Crystal record: ScHOSe (Cmc21)

ScHOSe was built from ScHSSe (Cmc21; itself a constructed crystal) by replacing S by O.

We optimised the atoms and lattice with plane-wave HSE06+D3 in VASP, keeping the symmetry. For comparison we relaxed it with r2SCAN+D3(BJ) (VASP) and the machine-learned potential MACE-MPA-0+D3(BJ).

Computing times, on virtual CPUs of a shared Intel Xeon server
Method | k-points | One run
HSE06+D3 (VASP) | 4×4×4 | 11 min on 16 CPUs
r2SCAN+D3(BJ) (VASP) | 7×6×7 | 3.7 min on 1 CPU
r2SCAN+rVV10 (VASP) | 7×6×7 | 11 min on 1 CPU
r2SCAN0 (VASP) | 4×3×4 | 4.2 min on 16 CPUs
MACE-MPA-0+D3(BJ) | n/a | under 1 s on 1 CPU
One run is the wall time to compute the 8-atom cell from scratch, at fixed geometry with those k-points, plus any analysis of its bands, orbitals and charges, which differs between methods. Semilocal runs correct the energies, forces and stresses of HSE06+D3 (VASP) for a coarse k-mesh, and a single run's time leaves them out.

The cell's proportions changed by 37% as it relaxed. A machine-learned potential finds that this structure, once disturbed, distorts and gains at least 15 meV per atom. HSE06+D3 (VASP): In tests on layered crystals, this functional mostly had a layer's own lattice within 1%, but put the layers 2 to 3% too far apart. The HSE06+D3 k-mesh is coarse, which can put its gap about 0.05 eV off.

Band gap (eV): HSE06+D3 gives 3.41, r2SCAN+D3(BJ) gives 2.52
Formation energy (eV/atom): r2SCAN+D3(BJ) gives −2.011, MACE-MPA-0+D3(BJ) gives −1.904
Volume per atom (Å³): HSE06+D3 gives 17.11, r2SCAN+D3(BJ) gives 16.90, MACE-MPA-0+D3(BJ) gives 16.37
Harmonic-mean hole mass (m_e): HSE06+D3 gives 0.73, r2SCAN+D3(BJ) gives 0.75

In HSE06+D3 the gap is indirect; the conduction edge is mainly Sc d. r2SCAN0 typically makes a semiconductor's gap 0.7 eV too wide. The hybrid r2SCAN0 in the program VASP disagrees on the band gap, giving 4.44 eV.

At 0 K, MACE-MPA-0+D3(BJ) finds it unstable against strain.

The crystal is orthorhombic (Cmc21). Its primitive cell in extended XYZ format, in Å:
8
Lattice="0 -3.6207 0 -3.9489 0 0 0 -1.8104 -9.5736" pbc="T T T"
H -2.811 -1.81 -1.352
H -0.837 -3.621 -8.221
O -0.03 -1.81 -5.09
O -2.004 -3.621 -4.483
Sc -2.005 -1.81 -5.697
Sc -0.03 -3.621 -3.876
Se -0.247 -1.81 -1.843
Se -2.222 -3.621 -7.731

Sc has 4 O at 2.07 to 2.18 Å.